Relaxed structures from a DFT study of a vacancy of Al at the 180° domain wall on (21-30) in wurtzite AlN

They can include metastable forms and reference structures, such as a clean host or a free molecule. Learned potentials proposed many of the starting structures, and made any amorphous part.

The defect with the wall at one place (Al107N108, charge -3), relaxed in r2SCAN+rVV10:
215
Lattice="9.9454 0 0 0 8.2116 0 -0.0002 2.931 27.5021" pbc="T T T"
N 2.658 0.243 0.39
N 7.627 0.246 0.389
Al 4.57 0.255 0.371
Al 9.539 0.256 0.379
N 0.17 1.987 0.73
Al 2.083 1.973 0.711
N 5.14 1.987 0.725
Al 7.054 1.976 0.709
N 2.652 5.531 1.406
Al 4.571 5.533 1.397
N 7.623 5.531 1.405
Al 9.542 5.534 1.4
N 0.18 7.283 1.725
Al 2.066 7.276 1.696
N 5.152 7.282 1.721
Al 7.038 7.277 1.695
N 2.663 2.593 2.398
Al 4.553 2.591 2.379
N 7.635 2.594 2.397
Al 9.526 2.592 2.381
N 0.176 4.346 2.736
N 5.149 4.345 2.734
Al 2.068 4.35 2.717
Al 7.04 4.351 2.717
N 2.656 7.87 3.407
Al 4.553 7.872 3.403
N 7.629 7.871 3.407
Al 9.525 7.873 3.405
N 0.17 1.419 3.748
Al 2.068 1.417 3.742
N 5.143 1.419 3.747
Al 7.041 1.417 3.742
N 2.657 4.934 4.421
Al 4.553 4.934 4.421
N 7.629 4.934 4.421
Al 9.526 4.934 4.422
N 0.17 6.694 4.756
Al 2.069 6.695 4.755
N 5.142 6.694 4.756
Al 7.041 6.695 4.755
N 2.656 2.003 5.437
Al 4.555 2.002 5.44
N 7.628 2.004 5.437
Al 9.528 2.003 5.44
N 0.17 3.764 5.772
Al 2.067 3.764 5.773
N 5.143 3.763 5.772
Al 7.04 3.764 5.774
N 2.657 7.279 6.445
N 7.629 7.279 6.446
Al 4.555 7.281 6.452
Al 9.527 7.282 6.451
N 0.17 0.827 6.786
Al 2.067 0.825 6.791
N 5.143 0.827 6.787
Al 7.04 0.826 6.793
Al 4.555 4.347 7.478
Al 9.527 4.348 7.477
N 2.663 4.352 7.458
N 7.635 4.352 7.46
N 0.176 6.105 7.79
Al 2.067 6.106 7.813
N 5.149 6.104 7.794
Al 7.039 6.107 7.815
N 2.667 1.414 8.472
Al 4.553 1.421 8.5
N 7.639 1.415 8.474
Al 9.526 1.422 8.499
N 0.167 3.166 8.784
Al 2.084 3.163 8.796
N 5.139 3.166 8.788
Al 7.058 3.165 8.8
N 2.657 6.71 9.464
Al 4.571 6.722 9.484
N 7.625 6.712 9.466
Al 9.539 6.725 9.477
Al 2.082 8.44 9.823
Al 7.055 8.443 9.826
N 0.172 8.453 9.802
N 5.142 8.453 9.807
Al 0.271 3.774 10.586
N 2.187 3.761 10.554
Al 5.245 3.773 10.59
N 7.158 3.763 10.559
Al 2.759 5.491 10.919
N 4.673 5.505 10.889
Al 7.733 5.493 10.926
N 9.646 5.506 10.872
N 2.187 9.049 11.575
Al 0.265 9.055 11.613
Al 5.239 9.052 11.617
N 7.157 9.052 11.579
Al 2.764 2.583 11.916
N 4.652 2.588 11.891
Al 7.741 2.585 11.922
N 9.624 2.589 11.883
Al 0.279 6.112 12.571
N 2.169 6.114 12.554
Al 5.251 6.106 12.593
N 7.136 6.111 12.565
Al 2.76 7.864 12.931
N 4.649 7.858 12.903
Al 7.732 7.866 12.936
N 9.621 7.856 12.887
Al 0.258 3.184 13.632
N 2.159 3.175 13.577
Al 5.242 3.179 13.626
N 7.137 3.178 13.587
N 4.637 4.934 13.906
N 9.627 4.95 13.867
Al 2.74 4.934 13.954
Al 7.742 4.936 13.973
Al 0.26 8.435 14.627
N 2.158 8.443 14.591
Al 5.234 8.447 14.637
N 7.125 8.454 14.594
N 4.631 1.989 14.925
N 9.62 1.96 14.901
Al 2.731 1.995 14.966
Al 7.733 2.003 14.983
N 2.147 5.524 15.602
Al 5.222 5.518 15.64
N 7.096 5.536 15.605
Al 0.239 5.504 15.664
N 9.603 7.279 15.941
Al 2.722 7.27 15.989
N 4.619 7.279 15.956
Al 7.711 7.271 15.985
N 2.144 2.575 16.623
N 7.093 2.56 16.64
Al 0.233 2.622 16.66
Al 5.218 2.584 16.654
N 9.515 4.273 16.746
N 4.633 4.326 16.922
Al 2.703 4.347 17.008
Al 7.736 4.343 17.01
N 2.136 7.867 17.65
N 7.092 7.858 17.64
Al 0.222 7.838 17.697
Al 5.214 7.869 17.674
Al 2.705 9.623 18.002
N 4.606 9.628 17.995
Al 7.718 9.605 18.001
N 9.605 9.635 17.971
N 2.439 4.922 18.676
Al 5.094 4.925 18.678
N 7.04 4.918 18.677
Al 2.696 6.661 19.008
N 4.63 6.737 19.028
Al 7.737 6.655 19.008
N 9.527 6.861 19.05
Al 0.217 10.22 19.695
N 2.134 10.188 19.701
Al 5.216 10.199 19.694
N 7.096 10.177 19.688
Al 2.696 3.759 20.007
Al 7.739 3.756 20.004
N 4.631 3.715 20.079
N 9.523 3.603 20.204
Al 0.23 7.24 20.666
N 2.143 7.269 20.73
Al 5.219 7.276 20.701
N 7.095 7.269 20.739
Al 2.716 9.024 21.034
Al 7.74 9.019 21.018
N 4.617 9.029 21.072
N 9.621 9 21.101
Al 0.236 4.323 21.684
Al 5.223 4.334 21.715
N 2.146 4.336 21.754
N 7.097 4.35 21.754
Al 2.727 6.09 22.04
Al 7.717 6.093 22.04
N 4.623 6.095 22.082
N 9.607 6.086 22.098
Al 0.251 9.633 22.73
Al 5.233 9.624 22.724
N 2.155 9.622 22.769
N 7.129 9.624 22.754
Al 7.741 3.174 23.041
Al 2.741 3.17 23.062
N 4.636 3.163 23.11
N 9.624 3.168 23.152
Al 0.261 6.687 23.736
Al 5.238 6.686 23.733
N 2.16 6.687 23.78
N 7.132 6.69 23.78
Al 2.753 8.443 24.074
N 4.651 8.444 24.116
Al 7.731 8.447 24.068
N 9.624 8.444 24.129
Al 0.276 3.759 24.782
N 2.167 3.764 24.802
Al 5.249 3.754 24.762
N 7.136 3.762 24.79
Al 2.763 5.515 25.101
N 4.652 5.511 25.128
Al 7.736 5.514 25.098
N 9.625 5.516 25.141
Al 0.281 9.043 25.785
N 2.168 9.036 25.808
Al 5.255 9.042 25.78
N 7.14 9.039 25.805
Al 2.755 10.784 26.086
N 4.674 10.786 26.122
Al 7.73 10.787 26.08
N 9.649 10.786 26.137
Al 0.271 6.136 26.776
N 2.187 6.12 26.804
Al 5.244 6.134 26.77
N 7.157 6.121 26.801
Al 2.758 7.852 27.109
N 4.672 7.864 27.139
Al 7.732 7.853 27.106
N 9.646 7.865 27.145

The defect with the wall at one place (Al107N108, charge -3), relaxed in r2SCAN+rVV10:
215
Lattice="9.9454 0 0 0 8.2116 0 -0.0002 2.931 27.5021" pbc="T T T"
N 2.627 0.244 0.364
N 7.598 0.242 0.359
Al 4.54 0.255 0.396
Al 9.514 0.255 0.392
N 0.139 1.988 0.677
Al 2.052 1.975 0.732
N 5.112 1.987 0.695
Al 7.026 1.972 0.725
N 2.628 5.533 1.385
Al 4.546 5.533 1.423
N 7.598 5.531 1.381
Al 9.52 5.537 1.418
N 0.16 7.282 1.688
Al 2.044 7.278 1.728
N 5.133 7.281 1.696
Al 7.021 7.277 1.722
N 2.649 2.593 2.371
Al 4.534 2.587 2.399
N 7.616 2.596 2.359
Al 9.506 2.593 2.377
N 0.164 4.337 2.692
Al 2.053 4.347 2.742
N 5.136 4.34 2.709
Al 7.026 4.346 2.737
N 2.648 7.872 3.393
Al 4.543 7.872 3.432
N 7.626 7.868 3.382
Al 9.528 7.877 3.438
N 0.158 1.432 3.673
N 5.148 1.415 3.711
Al 2.043 1.417 3.779
Al 7.045 1.415 3.759
N 2.661 4.935 4.401
Al 4.552 4.929 4.443
N 7.627 4.924 4.396
Al 9.525 4.916 4.433
N 0.166 6.652 4.706
N 5.154 6.682 4.731
Al 2.052 6.696 4.789
Al 7.054 6.688 4.772
N 2.69 2.018 5.411
Al 4.563 1.999 5.446
N 7.638 2.006 5.407
Al 9.546 1.985 5.47
N 0.183 3.76 5.747
Al 2.074 3.752 5.791
N 5.166 3.761 5.761
Al 7.063 3.751 5.795
N 2.692 7.253 6.446
N 7.642 7.268 6.429
Al 4.567 7.277 6.46
Al 9.552 7.314 6.466
N 0.27 0.754 6.553
N 5.152 0.808 6.728
Al 2.049 0.824 6.816
Al 7.082 0.828 6.814
N 2.693 4.339 7.446
N 7.649 4.349 7.456
Al 9.563 4.319 7.503
Al 4.571 4.35 7.481
N 0.18 6.117 7.777
Al 2.067 6.086 7.807
N 5.179 6.109 7.801
Al 7.08 6.104 7.808
N 2.744 1.399 8.483
Al 4.69 1.406 8.484
N 7.351 1.403 8.482
Al 2.047 3.136 8.814
Al 7.09 3.142 8.814
N 5.155 3.218 8.834
N 0.258 3.341 8.856
N 2.69 6.658 9.494
Al 4.57 6.68 9.5
N 7.651 6.669 9.508
Al 9.568 6.701 9.501
Al 2.046 8.448 9.81
Al 7.089 8.452 9.812
N 5.154 8.408 9.885
N 0.263 8.296 10.01
N 2.69 3.75 10.545
Al 9.555 3.721 10.473
Al 4.566 3.757 10.507
N 7.642 3.75 10.537
Al 2.045 5.5 10.824
Al 7.069 5.505 10.84
N 0.164 5.48 10.908
N 5.168 5.51 10.879
Al 4.563 9.027 11.521
Al 9.549 9.016 11.491
N 2.688 9.043 11.56
N 7.639 9.029 11.56
Al 2.068 2.574 11.846
Al 7.058 2.571 11.846
N 0.179 2.567 11.904
N 5.162 2.577 11.889
Al 4.553 6.105 12.53
Al 9.534 6.114 12.536
N 2.656 6.106 12.56
N 7.63 6.104 12.575
Al 2.044 7.867 12.848
N 5.149 7.857 12.917
Al 7.045 7.863 12.869
N 0.161 7.861 12.959
Al 4.547 3.168 13.54
Al 9.524 3.168 13.542
N 2.653 3.171 13.586
N 7.625 3.168 13.587
N 0.161 4.925 13.935
Al 2.054 4.928 13.874
N 5.134 4.926 13.923
Al 7.032 4.924 13.881
Al 4.536 8.447 14.569
N 2.649 8.455 14.596
N 7.618 8.457 14.608
Al 9.509 8.452 14.589
N 0.16 1.997 14.948
Al 2.049 1.995 14.904
N 5.133 1.993 14.935
Al 7.023 1.996 14.908
N 2.645 5.52 15.611
Al 4.53 5.523 15.587
N 7.617 5.518 15.614
Al 9.505 5.524 15.592
N 0.136 7.267 15.944
Al 2.055 7.269 15.887
N 5.111 7.267 15.929
Al 7.03 7.266 15.892
N 2.628 2.603 16.608
Al 4.541 2.615 16.576
N 7.599 2.602 16.61
Al 9.514 2.618 16.583
Al 2.053 4.334 16.913
N 5.113 4.345 16.946
Al 7.027 4.333 16.916
N 0.139 4.346 16.952
Al 0.246 7.88 17.688
N 2.159 7.869 17.697
Al 5.215 7.879 17.68
N 7.127 7.867 17.698
Al 2.731 9.6 18.017
N 4.645 9.611 18.034
Al 7.702 9.597 18.019
N 9.616 9.611 18.039
Al 0.244 4.947 18.709
N 2.162 4.944 18.714
Al 5.214 4.945 18.706
N 7.133 4.943 18.715
Al 2.747 6.689 19.004
N 4.633 6.695 19.03
Al 7.719 6.688 19.005
N 9.605 6.695 19.035
Al 0.26 10.216 19.69
N 2.151 10.218 19.706
Al 5.232 10.215 19.688
N 7.123 10.217 19.706
Al 2.745 3.763 20.026
N 4.636 3.758 20.043
Al 7.718 3.762 20.026
N 9.609 3.758 20.045
Al 0.26 7.285 20.714
N 2.157 7.283 20.715
Al 5.232 7.284 20.712
N 7.129 7.283 20.715
Al 2.745 9.041 21.05
N 4.643 9.043 21.055
Al 7.717 9.04 21.05
N 9.616 9.043 21.057
Al 0.26 4.347 21.73
N 2.156 4.347 21.73
Al 5.232 4.346 21.73
N 7.129 4.346 21.729
Al 2.744 6.108 22.063
N 4.643 6.106 22.065
Al 7.717 6.107 22.063
N 9.616 6.106 22.065
Al 0.258 9.627 22.749
N 2.157 9.628 22.745
Al 5.23 9.626 22.748
N 7.129 9.627 22.745
Al 2.746 3.176 23.083
N 4.642 3.175 23.081
Al 7.718 3.176 23.081
N 9.615 3.176 23.08
Al 0.258 6.694 23.759
N 2.156 6.692 23.754
Al 5.231 6.693 23.761
N 7.128 6.691 23.753
Al 2.746 8.45 24.101
Al 7.718 8.449 24.099
N 4.642 8.451 24.095
N 9.615 8.451 24.094
Al 0.258 3.76 24.785
N 2.15 3.765 24.768
Al 5.23 3.759 24.787
N 7.122 3.764 24.766
Al 2.746 5.519 25.123
N 4.636 5.516 25.102
Al 7.718 5.518 25.121
N 9.609 5.517 25.099
Al 0.259 9.046 25.806
N 2.146 9.039 25.782
Al 5.232 9.045 25.808
N 7.118 9.038 25.78
Al 2.727 10.788 26.107
N 4.646 10.79 26.096
Al 7.701 10.787 26.104
N 9.618 10.79 26.092
Al 0.246 6.137 26.785
N 2.16 6.125 26.774
Al 5.214 6.135 26.792
N 7.128 6.123 26.772
Al 2.73 7.855 27.134
N 4.643 7.865 27.115
Al 7.703 7.852 27.131
N 9.613 7.865 27.11

The defect with the wall at one place (Al107N108, charge -3), relaxed in r2SCAN+rVV10:
215
Lattice="9.9454 0 0 0 8.2116 0 -0.0002 2.931 27.5021" pbc="T T T"
N 2.645 0.245 0.373
N 7.616 0.245 0.373
Al 4.559 0.257 0.383
Al 9.531 0.258 0.383
N 0.157 1.99 0.714
Al 2.071 1.975 0.721
N 5.129 1.989 0.713
Al 7.044 1.975 0.721
N 2.64 5.532 1.391
Al 4.559 5.535 1.408
N 7.611 5.532 1.392
Al 9.531 5.536 1.407
N 0.169 7.285 1.706
Al 2.056 7.278 1.706
N 5.142 7.284 1.707
Al 7.028 7.278 1.707
N 2.652 2.594 2.384
Al 4.543 2.592 2.391
N 7.625 2.594 2.385
Al 9.516 2.593 2.392
N 0.167 4.348 2.716
N 5.139 4.346 2.72
Al 2.058 4.352 2.726
Al 7.03 4.352 2.728
N 2.648 7.871 3.391
Al 4.544 7.873 3.416
N 7.62 7.872 3.393
Al 9.517 7.875 3.414
N 0.161 1.419 3.732
N 5.135 1.419 3.733
Al 2.059 1.417 3.754
Al 7.032 1.417 3.756
N 2.65 4.937 4.404
Al 4.545 4.935 4.431
N 7.621 4.937 4.406
Al 9.517 4.939 4.425
N 0.162 6.697 4.741
N 5.135 6.694 4.744
Al 2.06 6.696 4.765
Al 7.034 6.697 4.768
N 2.65 2.003 5.425
N 7.623 2.004 5.428
Al 4.549 2.001 5.453
Al 9.522 2.003 5.454
N 0.165 3.764 5.739
Al 2.059 3.763 5.779
N 5.14 3.761 5.753
Al 7.034 3.763 5.784
N 2.652 7.282 6.433
N 7.623 7.281 6.436
Al 4.549 7.282 6.466
Al 9.521 7.288 6.466
N 0.16 0.83 6.778
Al 2.053 0.826 6.807
N 5.143 0.825 6.774
Al 7.04 0.828 6.814
N 2.667 4.356 7.436
N 7.63 4.351 7.447
Al 4.551 4.345 7.48
Al 9.524 4.346 7.468
N 0.172 6.096 7.769
Al 2.059 6.101 7.818
N 5.147 6.099 7.785
Al 7.037 6.104 7.827
N 2.667 1.412 8.463
Al 4.547 1.418 8.509
N 7.635 1.417 8.48
Al 9.526 1.435 8.548
N 0.188 3.178 8.728
Al 2.079 3.167 8.795
N 5.132 3.162 8.765
Al 7.054 3.169 8.819
N 2.655 6.7 9.453
Al 4.558 6.71 9.492
N 7.623 6.711 9.461
Al 9.54 6.707 9.484
N 0.191 8.411 9.769
Al 2.074 8.429 9.825
N 5.134 8.437 9.792
Al 7.052 8.439 9.848
N 2.182 3.763 10.537
Al 0.257 3.756 10.6
Al 5.222 3.773 10.586
N 7.107 3.784 10.555
Al 2.728 5.485 10.929
N 4.641 5.505 10.902
Al 7.728 5.482 10.93
N 9.637 5.503 10.88
N 9.515 2.501 11.626
N 2.184 9.036 11.567
Al 5.215 9.044 11.61
N 7.105 9.025 11.6
Al 0.249 9.081 11.606
N 4.642 2.568 11.844
Al 2.732 2.583 11.921
Al 7.749 2.577 11.917
Al 0.241 6.081 12.615
N 2.147 6.112 12.571
Al 5.235 6.111 12.592
N 7.107 6.106 12.561
Al 7.735 7.85 12.919
Al 2.723 7.863 12.921
N 4.615 7.861 12.921
N 9.617 7.874 12.891
N 2.445 3.163 13.59
Al 5.112 3.168 13.603
N 7.056 3.16 13.594
Al 2.707 4.9 13.928
Al 7.751 4.895 13.929
N 4.643 4.978 13.948
N 9.54 5.102 13.966
N 2.143 8.427 14.622
Al 5.227 8.438 14.618
N 7.106 8.416 14.611
Al 0.228 8.458 14.618
Al 2.702 2 14.923
Al 7.747 1.995 14.923
N 4.64 1.955 14.998
N 9.531 1.842 15.121
Al 0.238 5.479 15.585
N 2.151 5.509 15.65
Al 5.226 5.516 15.621
N 7.103 5.508 15.658
Al 7.746 7.259 15.939
N 9.627 7.238 16.021
Al 2.722 7.264 15.954
N 4.623 7.268 15.993
Al 0.24 2.563 16.603
Al 5.227 2.574 16.635
N 2.15 2.576 16.673
N 7.102 2.589 16.674
Al 2.731 4.33 16.96
N 4.627 4.335 17.003
Al 7.721 4.332 16.96
N 9.61 4.326 17.017
Al 0.254 7.872 17.648
Al 5.235 7.864 17.643
N 2.156 7.862 17.688
N 7.13 7.864 17.674
Al 2.739 9.621 17.986
N 4.636 9.614 18.031
Al 7.74 9.624 17.966
N 9.624 9.618 18.072
Al 0.26 4.927 18.657
N 2.159 4.93 18.699
Al 5.236 4.927 18.655
N 7.131 4.932 18.699
Al 2.749 6.687 18.999
N 4.648 6.686 19.035
Al 7.728 6.691 18.993
N 9.621 6.685 19.047
Al 0.27 10.213 19.699
N 2.168 10.212 19.725
Al 5.243 10.208 19.68
N 7.136 10.209 19.713
Al 2.755 3.758 20.017
N 4.652 3.756 20.05
Al 7.729 3.756 20.014
N 9.624 3.761 20.062
Al 0.269 7.279 20.7
N 2.168 7.278 20.73
Al 5.245 7.277 20.695
N 7.14 7.279 20.726
Al 2.76 9.036 21.04
Al 7.733 9.038 21.034
N 4.656 9.034 21.069
N 9.628 9.035 21.084
Al 0.272 4.348 21.719
N 2.171 4.347 21.743
Al 5.246 4.344 21.713
N 7.142 4.346 21.741
Al 2.76 6.105 22.055
N 4.657 6.104 22.078
Al 7.733 6.105 22.052
N 9.63 6.106 22.085
Al 0.274 9.625 22.745
Al 5.247 9.624 22.736
N 2.173 9.625 22.762
N 7.145 9.625 22.758
Al 2.763 3.174 23.07
N 4.659 3.173 23.092
Al 7.735 3.174 23.069
N 9.632 3.175 23.097
Al 5.248 6.692 23.75
Al 0.275 6.694 23.753
N 2.173 6.69 23.77
N 7.145 6.69 23.768
Al 2.764 8.448 24.09
N 4.66 8.45 24.11
Al 7.736 8.448 24.088
N 9.632 8.45 24.116
Al 0.277 3.759 24.776
N 2.168 3.764 24.78
Al 5.249 3.758 24.773
N 7.141 3.764 24.779
Al 2.764 5.517 25.113
N 4.655 5.515 25.118
Al 7.737 5.517 25.113
N 9.627 5.516 25.121
Al 0.279 9.045 25.799
N 2.166 9.038 25.796
Al 5.251 9.044 25.796
N 7.138 9.038 25.794
Al 2.749 10.788 26.094
N 4.668 10.791 26.109
Al 7.721 10.788 26.094
N 9.641 10.791 26.111
Al 0.263 6.136 26.785
N 2.178 6.121 26.79
Al 5.236 6.135 26.783
N 7.15 6.12 26.789
Al 2.749 7.853 27.121
N 4.663 7.865 27.128
Al 7.721 7.853 27.12
N 9.635 7.866 27.129

The defect with the wall at one place (Al107N108, charge -3), relaxed in r2SCAN+rVV10:
215
Lattice="9.9454 0 0 0 8.2116 0 -0.0002 2.931 27.5021" pbc="T T T"
N 2.642 0.244 0.372
N 7.613 0.245 0.373
Al 4.556 0.258 0.382
Al 9.527 0.258 0.382
N 0.153 1.99 0.712
Al 2.068 1.975 0.719
N 5.126 1.99 0.712
Al 7.041 1.975 0.719
N 2.635 5.532 1.391
Al 4.555 5.535 1.408
N 7.607 5.532 1.391
Al 9.527 5.536 1.407
N 0.165 7.285 1.706
Al 2.052 7.277 1.706
N 5.137 7.284 1.707
Al 7.024 7.278 1.706
N 2.648 2.595 2.382
Al 4.538 2.593 2.389
N 7.62 2.595 2.383
Al 9.511 2.594 2.389
N 0.161 4.348 2.717
N 5.134 4.347 2.72
Al 2.053 4.352 2.726
Al 7.025 4.353 2.727
N 2.642 7.871 3.391
Al 4.538 7.874 3.415
N 7.614 7.872 3.392
Al 9.511 7.875 3.413
N 0.155 1.42 3.729
N 5.128 1.42 3.731
Al 2.052 1.417 3.751
Al 7.026 1.418 3.752
N 2.643 4.938 4.404
Al 4.538 4.937 4.431
N 7.614 4.939 4.405
Al 9.51 4.94 4.426
N 0.155 6.698 4.741
N 5.128 6.696 4.744
Al 2.053 6.697 4.766
Al 7.027 6.698 4.768
N 2.643 2.003 5.42
Al 4.54 2.003 5.448
N 7.615 2.005 5.423
Al 9.513 2.004 5.448
N 0.157 3.763 5.741
Al 2.052 3.763 5.78
N 5.129 3.762 5.754
Al 7.025 3.764 5.783
N 2.644 7.284 6.435
N 7.616 7.286 6.437
Al 4.542 7.284 6.468
Al 9.515 7.288 6.467
N 0.154 0.834 6.772
Al 2.048 0.831 6.803
N 5.134 0.83 6.772
Al 7.031 0.834 6.81
N 2.65 4.349 7.438
N 7.614 4.351 7.442
Al 4.542 4.349 7.477
Al 9.511 4.351 7.462
N 0.157 6.101 7.771
Al 2.051 6.101 7.815
N 5.134 6.105 7.786
Al 7.029 6.107 7.821
N 2.655 1.418 8.459
Al 4.543 1.416 8.505
N 7.625 1.424 8.473
Al 9.52 1.424 8.532
N 0.171 3.184 8.756
Al 2.049 3.174 8.832
N 5.136 3.17 8.789
Al 7.027 3.18 8.85
N 2.661 6.683 9.473
Al 4.538 6.698 9.522
N 7.626 6.701 9.48
Al 9.517 6.691 9.518
N 0.181 8.411 9.764
Al 2.073 8.43 9.814
N 5.13 8.439 9.79
Al 7.053 8.45 9.838
N 2.648 3.78 10.459
Al 4.556 3.78 10.504
N 7.586 3.805 10.473
Al 9.523 3.778 10.496
N 0.161 5.517 10.8
Al 2.059 5.496 10.844
N 5.113 5.522 10.819
Al 7.031 5.511 10.847
N 2.193 9.02 11.557
N 7.123 9.028 11.592
Al 0.268 9.073 11.605
Al 5.227 9.057 11.607
N 9.605 2.505 11.717
N 4.66 2.561 11.873
Al 2.688 2.568 11.95
Al 7.795 2.551 11.961
Al 0.238 6.08 12.643
N 2.178 6.109 12.592
Al 5.219 6.121 12.63
N 7.117 6.112 12.596
Al 7.746 7.842 12.916
Al 2.738 7.854 12.916
N 4.625 7.869 12.92
N 9.624 7.867 12.889
N 2.415 3.162 13.604
Al 5.142 3.166 13.595
N 7.074 3.159 13.598
Al 2.715 4.893 13.925
Al 7.761 4.898 13.922
N 4.645 4.964 13.952
N 9.546 5.088 13.974
N 2.153 8.426 14.618
Al 5.236 8.443 14.619
N 7.115 8.418 14.609
Al 0.238 8.456 14.618
Al 2.708 1.999 14.926
Al 7.756 1.992 14.934
N 4.648 1.96 14.995
N 9.537 1.835 15.13
Al 0.248 5.474 15.589
Al 5.233 5.512 15.625
N 2.159 5.506 15.651
N 7.109 5.506 15.659
Al 7.753 7.257 15.937
N 9.634 7.234 16.02
Al 2.728 7.262 15.952
N 4.631 7.268 15.99
Al 0.249 2.561 16.607
Al 5.231 2.574 16.636
N 2.158 2.574 16.677
N 7.106 2.589 16.677
Al 2.737 4.329 16.961
N 4.633 4.335 17.005
Al 7.727 4.332 16.96
N 9.616 4.323 17.019
Al 0.259 7.871 17.647
Al 5.241 7.862 17.642
N 2.162 7.861 17.686
N 7.136 7.862 17.672
Al 2.745 9.618 17.988
N 4.642 9.612 18.031
Al 7.745 9.623 17.967
N 9.629 9.615 18.075
Al 0.265 4.926 18.658
N 2.164 4.929 18.701
Al 5.242 4.926 18.657
N 7.136 4.931 18.7
Al 2.754 6.686 18.998
N 4.652 6.685 19.034
Al 7.732 6.69 18.992
N 9.626 6.684 19.046
Al 0.274 10.211 19.701
N 2.172 10.21 19.726
Al 5.247 10.206 19.68
N 7.14 10.208 19.713
Al 2.759 3.756 20.018
Al 7.733 3.755 20.014
N 4.655 3.755 20.05
N 9.628 3.759 20.062
Al 0.272 7.278 20.699
N 2.171 7.277 20.729
Al 5.248 7.276 20.694
N 7.143 7.278 20.725
Al 2.763 9.035 21.041
Al 7.735 9.037 21.034
N 4.659 9.033 21.069
N 9.631 9.033 21.085
Al 0.275 4.347 21.72
N 2.173 4.346 21.743
Al 5.248 4.344 21.713
N 7.144 4.345 21.741
Al 2.762 6.104 22.054
N 4.659 6.103 22.078
Al 7.735 6.104 22.051
N 9.631 6.105 22.085
Al 0.275 9.624 22.745
Al 5.248 9.623 22.736
N 2.174 9.624 22.762
N 7.146 9.625 22.758
Al 2.764 3.173 23.07
N 4.66 3.173 23.092
Al 7.736 3.173 23.068
N 9.632 3.174 23.098
Al 5.249 6.691 23.749
Al 0.275 6.693 23.753
N 2.174 6.69 23.77
N 7.146 6.689 23.767
Al 2.764 8.447 24.09
N 4.66 8.449 24.11
Al 7.736 8.448 24.087
N 9.632 8.449 24.116
Al 0.276 3.759 24.776
N 2.168 3.763 24.78
Al 5.249 3.758 24.773
N 7.14 3.763 24.779
Al 2.764 5.517 25.113
N 4.654 5.515 25.117
Al 7.736 5.517 25.111
N 9.627 5.515 25.12
Al 0.277 9.045 25.799
N 2.164 9.038 25.795
Al 5.25 9.044 25.796
N 7.136 9.038 25.794
Al 2.747 10.787 26.094
N 4.667 10.791 26.109
Al 7.719 10.787 26.093
N 9.639 10.791 26.111
Al 0.26 6.136 26.783
N 2.176 6.12 26.788
Al 5.233 6.135 26.782
N 7.148 6.12 26.788
Al 2.747 7.853 27.12
N 4.661 7.866 27.128
Al 7.718 7.853 27.119
N 9.632 7.866 27.129
